Relaxed point defects in Mg2LiGaTe4 (Pmn21)

Each is one defect in a periodic cell, named by the atoms that it adds and removes. Nearby atoms may have rearranged, and its site needn't be the most stable one. Unless it was free, the lattice is the bulk crystal's, which may come from another functional.

Te in place of one Li atom (Ga6Li5Mg12Te25, charge +1), relaxed in r2SCAN+rVV10:
48
Lattice="0 7.6736 -7.3004 9.0271 0 -7.3004 -9.0271 -7.6736 -7.3004" pbc="T T T"
Te 0.054 -1.177 -19.089
Ga 0.059 1.315 -18.382
Te 0.118 1.704 -15.75
Te 0.082 -6.295 -15.642
Te -4.513 1.093 -15.586
Te -2.738 -2.679 -15.548
Te 2.415 -2.37 -15.367
Te 6.744 5.208 -15.426
Mg -2.248 -5.311 -14.595
Ga -4.787 -1.303 -14.577
Mg -2.311 2.394 -14.522
Mg 2.522 2.496 -14.543
Te -0.872 -0.759 -14.395
Te -4.509 -1.332 -11.977
Te 4.618 -1.326 -11.978
Te 4.485 6.313 -12.031
Te 2.259 -5.243 -11.918
Te -2.169 -5.232 -11.835
Te -2.183 2.515 -11.753
Te 2.2 2.478 -11.782
Te 6.869 2.482 -11.78
Te 0.01 -1.17 -11.661
Mg 6.785 5.155 -11.072
Li -4.53 -6.508 -11.042
Mg 2.404 -2.631 -11.049
Li 4.533 1.201 -10.984
Mg 2.213 5.152 -10.954
Mg -2.317 -2.62 -10.898
Li -4.494 1.194 -10.94
Ga -0.007 1.418 -10.868
Mg -6.728 -2.527 -10.812
Te 0.052 1.271 -8.273
Te 2.372 -2.569 -8.247
Te -4.354 1.112 -8.217
Te 4.506 1.131 -8.242
Te 2.12 5.168 -8.159
Te -2.243 -2.614 -8.135
Mg -6.656 -5.04 -7.408
Li 0.067 -1.307 -7.36
Ga 4.505 -1.342 -7.358
Ga -4.366 -1.364 -7.306
Mg 2.31 2.534 -7.264
Mg -2.194 2.553 -7.267
Li -0.06 6.562 -7.247
Te 0.037 -1.119 -4.619
Te 2.221 2.531 -4.481
Ga 0.047 1.324 -3.663
Mg -2.15 -2.487 -3.609

Te in place of one Mg atom (Ga6Li6Mg11Te25, charge +2), loosely relaxed in r2SCAN+rVV10:
48
Lattice="0 7.6736 -7.3004 9.0271 0 -7.3004 -9.0271 -7.6736 -7.3004" pbc="T T T"
Te -0.025 -1.148 -19.183
Ga -0.094 1.26 -18.213
Te -4.343 1.046 -15.598
Te 4.509 1.155 -15.555
Te 0.042 1.282 -15.606
Te -2.332 -2.499 -15.481
Te 2.306 -2.264 -15.49
Te 6.695 5.181 -15.452
Ga -4.53 -1.441 -14.567
Li -0.116 -1.211 -14.552
Mg 2.308 2.531 -14.55
Mg -2.366 -5.106 -14.531
Mg -2.176 2.578 -14.543
Te -4.515 -1.334 -11.97
Te 4.527 -1.337 -11.958
Te 4.509 6.329 -11.98
Te -0.016 -1.113 -11.861
Te -2.19 -5.148 -11.761
Te -2.167 2.505 -11.789
Te 2.199 2.482 -11.785
Te 6.821 2.479 -11.822
Te 2.181 -5.169 -11.641
Li -4.527 -6.472 -11.09
Mg -6.819 -2.529 -11.036
Li -4.426 1.189 -10.993
Li 4.505 1.209 -10.973
Mg 2.239 5.132 -10.96
Mg 6.77 5.126 -10.98
Mg -2.217 -2.484 -10.922
Mg 2.214 -2.39 -10.905
Ga 0.014 1.342 -10.924
Te 8.897 1.237 -8.388
Te 0.005 1.331 -8.311
Te 4.533 1.123 -8.227
Te 2.316 5.17 -8.163
Te -2.315 -2.486 -8.145
Te 2.333 -2.51 -8.143
Te -6.725 -5.137 -7.31
Ga 4.517 -1.33 -7.296
Li 0.021 -1.203 -7.334
Mg -2.274 2.532 -7.318
Mg 2.299 2.502 -7.319
Li -0.001 6.363 -7.308
Ga -4.413 -1.252 -7.245
Te 0.007 -1.168 -4.577
Te 2.197 2.489 -4.501
Ga -0.007 1.306 -3.798
Mg -2.222 -2.524 -3.626
